Relaxed surfaces of Pd5Se8 (F-43m)

Miller indices refer to the conventional cell with roughly a = 10.6 Å. A slab's termination, or an adsorbate's site, needn't be the most stable one. Unless it was free, the lattice is the bulk crystal's, which may come from another functional.

A (111) slab (10 Pd and 16 Se atoms), relaxed in RPBE with the first 10 atoms held:
26
Lattice="7.5889 0 0 -3.7944 6.5721 0 0 0 25.8661" pbc="T T F"
Se 0 4.381 11.523
Se 2.079 1.2 11.681
Se 5.51 1.2 11.681
Se 3.794 4.171 11.681
Pd 0 0 12.53
Pd 3.794 2.191 13.336
Se 3.794 0.219 14.931
Se 2.087 3.176 14.931
Se 5.502 3.176 14.931
Se 0 0 15.076
Pd 0 4.381 7.543
Se 0 2.276 8.751
Se -1.823 5.434 8.751
Se 1.823 5.434 8.751
Se 3.794 2.191 8.895
Pd -1.88 3.296 10.182
Pd 1.88 3.296 10.182
Pd 0 6.552 10.182
Pd 0 4.381 16.216
Pd 1.915 1.105 16.365
Pd 5.674 1.105 16.365
Pd 3.794 4.361 16.365
Se 0 2.217 17.608
Se -1.874 5.463 17.608
Se 1.874 5.463 17.608
Se 3.794 2.191 17.711

A (111) slab (10 Pd and 16 Se atoms), relaxed in RPBE with the first 13 atoms held:
26
Lattice="7.5889 0 0 -3.7944 6.5721 0 0 0 25.8661" pbc="T T F"
Pd 0 4.381 6.293
Se 0 2.276 7.501
Se -1.823 5.434 7.501
Se 1.823 5.434 7.501
Se 3.794 2.191 7.645
Pd -1.88 3.296 8.932
Pd 1.88 3.296 8.932
Pd 0 6.552 8.932
Se 0 4.381 10.273
Se 2.079 1.2 10.431
Se 5.51 1.2 10.431
Se 3.794 4.171 10.431
Pd 0 0 11.28
Pd 3.794 2.191 12.068
Se 3.794 0.133 13.829
Se 2.013 3.219 13.829
Se 5.576 3.219 13.829
Se 0 0 13.856
Pd 0 4.381 15.109
Pd 1.907 1.101 15.198
Pd 5.682 1.101 15.198
Pd 3.794 4.371 15.198
Se 0 2.2 16.466
Se 3.794 2.191 16.534
Se -1.889 5.472 16.466
Se 1.889 5.472 16.466

A (111) slab (10 Pd and 16 Se atoms), relaxed in RPBE with the first 13 atoms held:
26
Lattice="7.5889 0 0 -3.7944 6.5721 0 0 0 25.8661" pbc="T T F"
Se 3.794 2.191 6.905
Se 0 2.217 7.008
Se -1.874 5.463 7.008
Se 1.874 5.463 7.008
Pd 1.915 1.105 8.251
Pd 5.674 1.105 8.251
Pd 3.794 4.361 8.251
Pd 0 4.381 8.401
Se 0 0 9.54
Se 3.794 0.219 9.685
Se 2.087 3.176 9.685
Se 5.502 3.176 9.685
Pd 3.794 2.191 11.28
Pd 0 0 12.132
Se 2.062 1.191 12.953
Se 5.527 1.191 12.953
Se 3.794 4.191 12.953
Se 0 4.381 13.181
Pd -1.885 3.293 14.474
Pd 1.885 3.293 14.474
Pd 0 6.558 14.474
Se 3.794 2.191 15.756
Se 0 2.272 15.904
Se -1.827 5.436 15.904
Se 1.827 5.436 15.904
Pd 0 4.381 17.099

A (111) slab with H added as an adsorbate (1 H, 10 Pd and 16 Se atoms), relaxed in RPBE with the first 13 atoms held:
27
Lattice="7.5889 0 0 -3.7944 6.5721 0 0 0 25.8661" pbc="T T F"
Se 3.794 2.191 6.905
Se 0 2.217 7.008
Se -1.874 5.463 7.008
Se 1.874 5.463 7.008
Pd 1.915 1.105 8.251
Pd 5.674 1.105 8.251
Pd 3.794 4.361 8.251
Pd 0 4.381 8.401
Se 0 0 9.54
Se 3.794 0.219 9.685
Se 2.087 3.176 9.685
Se 5.502 3.176 9.685
Pd 3.794 2.191 11.28
Pd -0.001 0.041 12.102
Se 5.678 1.398 12.878
Se 3.815 4.198 12.928
Se 2.04 1.21 13.012
Se -0.046 4.464 13.179
Pd 3.928 0.094 14.322
Pd 1.886 3.373 14.433
Pd -1.947 3.397 14.556
Se 3.753 2.149 15.719
Se 1.962 5.581 15.71
H -2.635 6.332 15.949
Se 0.026 2.766 16.052
Se -2.573 5.027 16.666
Pd -0.148 5.115 16.728

A (111) slab with H added as an adsorbate (1 H, 10 Pd and 16 Se atoms), relaxed in RPBE with the first 13 atoms held:
27
Lattice="7.5889 0 0 -3.7944 6.5721 0 0 0 25.8661" pbc="T T F"
Pd 0 4.381 6.293
Se 0 2.276 7.501
Se -1.823 5.434 7.501
Se 1.823 5.434 7.501
Se 3.794 2.191 7.645
Pd -1.88 3.296 8.932
Pd 1.88 3.296 8.932
Pd 0 6.552 8.932
Se 0 4.381 10.273
Se 2.079 1.2 10.431
Se 5.51 1.2 10.431
Se 3.794 4.171 10.431
Pd 0 0 11.28
Pd 3.794 2.184 12.073
Se 3.794 0.183 13.654
Se 1.945 3.001 13.9
Se 5.642 3.001 13.9
Se 3.794 6.314 13.855
Pd -0.001 4.203 14.956
Pd 1.914 0.833 15.22
Pd 5.674 0.833 15.22
Pd 3.794 4.112 15.219
Se -1.789 5.173 16.403
Se 1.788 5.173 16.403
Se 3.794 1.931 16.56
Se 0 1.544 16.803
H -0.001 0.311 17.657

A (111) slab with H added as an adsorbate (1 H, 10 Pd and 16 Se atoms), relaxed in RPBE with the first 13 atoms held:
27
Lattice="7.5889 0 0 -3.7944 6.5721 0 0 0 25.8661" pbc="T T F"
Se 3.794 2.191 6.905
Se 0 2.217 7.008
Se -1.874 5.463 7.008
Se 1.874 5.463 7.008
Pd 1.915 1.105 8.251
Pd 5.674 1.105 8.251
Pd 3.794 4.361 8.251
Pd 0 4.381 8.401
Se 0 0 9.54
Se 3.794 0.219 9.685
Se 2.087 3.176 9.685
Se 5.502 3.176 9.685
Pd 3.794 2.191 11.28
Pd -3.784 6.566 12.118
Se 2.067 1.196 12.96
Se 5.535 1.186 12.952
Se 3.792 4.184 12.96
Se 0 4.381 13.182
Pd -1.884 3.279 14.459
Pd 1.877 3.298 14.481
Pd 0.013 6.564 14.459
Se 3.794 2.191 15.755
Se -0.044 2.263 15.871
Se -1.73 5.38 15.928
Se 1.812 5.479 15.871
Pd 0.178 4.279 17.218
H 1.374 3.588 17.977

A (111) slab (10 Pd and 16 Se atoms), relaxed in RPBE with the first 13 atoms held:
26
Lattice="7.5889 0 0 -3.7944 6.5721 0 0 0 25.8661" pbc="T T F"
Se 3.794 2.191 6.905
Se 0 2.217 7.008
Se -1.874 5.463 7.008
Se 1.874 5.463 7.008
Pd 1.915 1.105 8.251
Pd 5.674 1.105 8.251
Pd 3.794 4.361 8.251
Pd 0 4.381 8.401
Se 0 0 9.54
Se 3.794 0.219 9.685
Se 2.087 3.176 9.685
Se 5.502 3.176 9.685
Pd 3.794 2.191 11.28
Pd -0.002 0.071 12.122
Se 3.791 4.221 12.898
Se 2.033 1.265 12.981
Se 5.553 1.264 12.985
Se -0.006 4.508 13.174
Pd -1.91 3.405 14.444
Pd 1.9 3.403 14.438
Pd 3.789 0.072 14.521
Se 3.788 2.298 15.75
Se -2.022 5.533 15.861
Se 1.991 5.52 15.869
Se -0.003 2.646 15.979
Pd -0.019 4.846 17.001

A (111) slab with CO added as an adsorbate (1 C, 1 O, 10 Pd and 16 Se atoms), relaxed in RPBE with the first 13 atoms held:
28
Lattice="7.5889 0 0 -3.7944 6.5721 0 0 0 25.8661" pbc="T T F"
Se 3.794 2.191 6.905
Se 0 2.217 7.008
Se -1.874 5.463 7.008
Se 1.874 5.463 7.008
Pd 1.915 1.105 8.251
Pd 5.674 1.105 8.251
Pd 3.794 4.361 8.251
Pd 0 4.381 8.401
Se 0 0 9.54
Se 3.794 0.219 9.685
Se 2.087 3.176 9.685
Se 5.502 3.176 9.685
Pd 3.794 2.191 11.28
Pd -3.744 6.541 12.125
Se 5.55 1.175 12.894
Se 2.11 1.142 12.988
Se 3.859 4.172 12.989
Se 0.087 4.329 13.169
Pd -1.81 3.217 14.432
Pd 0.101 6.527 14.432
Pd 1.929 3.265 14.521
Se 3.878 2.14 15.742
Se -0.007 2.126 15.836
Se 1.946 5.511 15.837
Se -1.396 5.185 16.016
Pd 0.395 4.149 17.322
C 1.556 3.479 18.728
O 2.199 3.107 19.608

A (111) slab with CO added as an adsorbate (1 C, 1 O, 10 Pd and 16 Se atoms), relaxed in RPBE with the first 13 atoms held:
28
Lattice="7.5889 0 0 -3.7944 6.5721 0 0 0 25.8661" pbc="T T F"
Se 3.794 2.191 6.905
Se 0 2.217 7.008
Se -1.874 5.463 7.008
Se 1.874 5.463 7.008
Pd 1.915 1.105 8.251
Pd 5.674 1.105 8.251
Pd 3.794 4.361 8.251
Pd 0 4.381 8.401
Se 0 0 9.54
Se 3.794 0.219 9.685
Se 2.087 3.176 9.685
Se 5.502 3.176 9.685
Pd 3.794 2.191 11.28
Pd 0 0 12.11
Se 2.063 1.191 12.957
Se 5.526 1.191 12.957
Se 3.794 4.19 12.957
Se 0 4.381 13.167
Pd -1.877 3.298 14.457
Pd 1.877 3.298 14.457
Pd 0 6.549 14.457
Se 3.794 2.191 15.758
Se 0 2.401 15.911
Se -1.715 5.371 15.911
Se 1.715 5.371 15.911
Pd 0 4.381 17.504
C 0 4.381 19.505
O 0 4.381 20.656

A (111) slab (10 Pd and 16 Se atoms), relaxed in r2SCAN with the first 10 atoms held:
26
Lattice="7.4176 0 0 -3.7088 6.4238 0 0 0 25.6034" pbc="T T F"
Se 0 4.283 11.482
Se 2.016 1.164 11.584
Se 5.402 1.164 11.584
Se 3.709 4.096 11.584
Pd 0 0 12.407
Pd 3.709 2.141 13.196
Se 3.709 0.158 14.734
Se 1.991 3.133 14.734
Se 5.426 3.133 14.734
Se 0 0 14.876
Pd 0 4.283 7.579
Se 0 2.166 8.696
Se -1.833 5.341 8.696
Se 1.833 5.341 8.696
Se 3.709 2.141 8.808
Pd -1.838 3.221 10.108
Pd 1.838 3.221 10.108
Pd 0 6.405 10.108
Pd 0 4.283 16.061
Pd 1.87 1.08 16.163
Pd 5.547 1.08 16.163
Pd 3.709 4.264 16.163
Se 0 2.151 17.442
Se -1.846 5.348 17.442
Se 1.846 5.348 17.442
Se 3.709 2.141 17.513

A (111) slab (20 Pd and 32 Se atoms), relaxed in r2SCAN with the first 20 atoms held:
52
Lattice="7.4176 0 0 0 12.8476 0 0 0 26.3929" pbc="T T F"
Se 0 4.283 11.482
Se 3.709 10.706 11.482
Se 2.016 1.164 11.584
Se 5.402 1.164 11.584
Se 3.709 4.096 11.584
Se 1.693 7.588 11.584
Se 5.725 7.588 11.584
Se 0 10.52 11.584
Pd 0 0 12.407
Pd 3.709 6.424 12.407
Pd 3.709 2.141 13.196
Pd 0 8.565 13.196
Se 3.709 0.158 14.734
Se 1.991 3.133 14.734
Se 5.426 3.133 14.734
Se 0 6.582 14.734
Se 1.717 9.557 14.734
Se 5.7 9.557 14.734
Se 0 0 14.876
Se 3.709 6.424 14.876
Pd 0 4.003 7.655
Se 2.527 11.432 8.433
Se 4.89 11.432 8.433
Se 1.706 5.325 8.648
Se 5.711 5.325 8.648
Se 0 1.923 8.817
Se 3.709 2.142 8.823
Se 0 8.556 8.801
Se 3.709 8.237 8.965
Pd 1.825 3.223 10.091
Pd 5.592 3.223 10.091
Pd 0 6.42 10.136
Pd 1.937 9.576 10.099
Pd 5.48 9.576 10.099
Pd 3.709 0 10.159
Pd 0 4.291 16.094
Pd 3.709 10.663 16.053
Pd 1.873 1.078 16.159
Pd 5.544 1.078 16.159
Pd 3.709 4.254 16.173
Pd 1.827 7.506 16.179
Pd 5.591 7.506 16.179
Pd 0 10.689 16.165
Se 0 2.155 17.446
Se 1.888 11.752 17.424
Se 5.529 11.752 17.424
Se 3.709 2.134 17.522
Se 1.88 5.374 17.533
Se 5.537 5.374 17.533
Se 0 8.581 17.539
Se 3.709 8.46 17.566
Pd 3.709 6.368 18.864

A (100) slab (10 Pd and 16 Se atoms), relaxed in r2SCAN:
26
Lattice="7.4176 0 0 0 7.4176 0 0 0 22.3758" pbc="T T F"
Se 2.104 0 7.298
Se 5.313 0 7.298
Se 2.071 3.709 7.408
Se 5.346 3.709 7.408
Pd 3.709 1.847 7.553
Pd 3.709 5.57 7.553
Pd 0 0 8.52
Se 0 2.044 9.917
Pd 1.918 3.709 9.923
Pd 5.5 3.709 9.923
Se 0 5.374 9.917
Se 3.709 1.968 10.041
Se 3.709 5.449 10.041
Se 1.74 0 12.335
Se 5.677 0 12.335
Pd 0 1.791 12.453
Se 1.665 3.709 12.459
Se 5.752 3.709 12.459
Pd 0 5.627 12.453
Pd 3.709 3.709 13.856
Pd 1.861 0 14.823
Pd 5.556 0 14.823
Se 0 1.637 14.968
Se 0 5.78 14.968
Se 3.709 1.604 15.077
Se 3.709 5.813 15.077

A (211) slab (25 Pd and 40 Se atoms), relaxed in r2SCAN with the first 33 atoms held:
65
Lattice="7.4176 0 0 0 18.1693 0 0 0 27.0971" pbc="T T F"
Se 0 3.729 11.234
Se 3.709 3.588 11.392
Pd 3.709 6.056 11.392
Pd 0 8.338 11.423
Se 3.709 13.038 11.392
Pd 3.709 17.38 11.392
Se 0 12.936 11.578
Se 2.016 0.823 12.369
Se 5.402 0.823 12.369
Pd 1.881 14.395 12.447
Pd 5.537 14.395 12.447
Se 1.717 9.786 12.542
Se 5.7 9.786 12.542
Se 3.709 15.842 13.375
Pd 0 0 13.533
Se 0 6.981 13.533
Pd 0 11.323 13.533
Se 0 15.7 13.533
Pd 3.709 2.282 13.564
Se 3.709 6.879 13.72
Se 1.693 12.936 14.511
Se 5.725 12.936 14.511
Pd 1.828 8.338 14.589
Pd 5.59 8.338 14.589
Se 1.991 3.729 14.683
Se 5.426 3.729 14.683
Se 0 9.786 15.516
Se 3.709 0.925 15.675
Pd 3.709 5.267 15.675
Se 3.709 9.644 15.675
Pd 3.709 12.113 15.675
Pd 0 14.395 15.705
Se 0 0.823 15.861
Se 1.281 3.409 8.114
Se 6.136 3.409 8.114
Pd 0 1.282 8.619
Pd 0 5.229 9.348
Pd 3.709 14.356 9.416
Se 3.709 0.852 9.454
Se 0 17.594 10.113
Se 1.645 6.866 10.228
Se 5.772 6.866 10.228
Pd 1.839 2.298 10.336
Pd 5.579 2.298 10.336
Se 1.978 15.844 10.277
Se 5.439 15.844 10.277
Pd 0 5.277 15.503
Se 1.824 6.713 16.482
Se 5.594 6.713 16.482
Pd 1.873 2.26 16.728
Pd 5.545 2.26 16.728
Se 1.791 16.087 16.658
Se 5.626 16.087 16.658
Se 0 3.683 17.58
Se 3.709 3.717 17.658
Se 0 13.054 17.801
Pd 3.709 17.317 17.762
Pd 0 17.399 17.777
Se 3.709 12.986 17.943
Pd 1.858 14.453 18.623
Pd 5.56 14.453 18.623
Se 1.88 0.645 18.663
Se 5.537 0.645 18.663
Se 0 15.747 19.696
Se 3.709 15.679 19.706

A (311) slab (20 Pd and 32 Se atoms), relaxed in r2SCAN with the first 18 atoms held:
52
Lattice="7.4176 0 0 -3.7088 12.3007 0 0 0 27.7284" pbc="T T F"
Pd 0 11.151 11.862
Se 2.016 0.608 12.544
Se 5.402 0.608 12.544
Se 0 6.875 12.618
Se 3.709 6.807 12.819
Pd -1.828 8.395 13.421
Pd 1.828 8.395 13.421
Pd 3.709 2.252 13.466
Pd 0 0 13.833
Se 0 9.982 14.082
Se 1.991 3.873 14.316
Se 5.426 3.873 14.316
Se 3.709 9.869 14.263
Pd 3.709 5.559 15.025
Se -2.016 7.317 15.706
Se 2.016 7.317 15.706
Se 3.709 1.284 15.78
Se 0 1.216 15.982
Pd 0 1.059 7.787
Se 1.625 2.774 7.969
Se 5.793 2.774 7.969
Pd 0 4.4 8.936
Se -1.627 6.155 9.452
Se 1.627 6.155 9.452
Se 3.709 0.082 9.648
Se 3.709 12.121 9.822
Pd 1.825 1.635 10.255
Pd 5.593 1.635 10.255
Pd 0 7.778 10.378
Pd 3.709 5.64 10.591
Se 3.709 3.214 11.012
Se 0 3.105 11.093
Se -1.699 9.456 11.117
Se 1.699 9.456 11.117
Pd 1.867 2.806 16.58
Pd 5.551 2.806 16.58
Pd 3.709 8.951 16.625
Pd 0 6.629 16.973
Se 3.709 4.389 17.233
Se -1.919 10.792 17.284
Se 1.919 10.792 17.284
Se 0 4.242 17.443
Pd 0 12.209 18.13
Pd 3.709 12.29 18.146
Se 1.881 1.536 18.77
Se 5.537 1.536 18.77
Se 3.709 7.996 18.935
Se 0 7.969 19.012
Pd -1.85 9.522 19.483
Pd 1.85 9.522 19.483
Se 0 10.926 20.331
Se 3.709 10.975 20.326
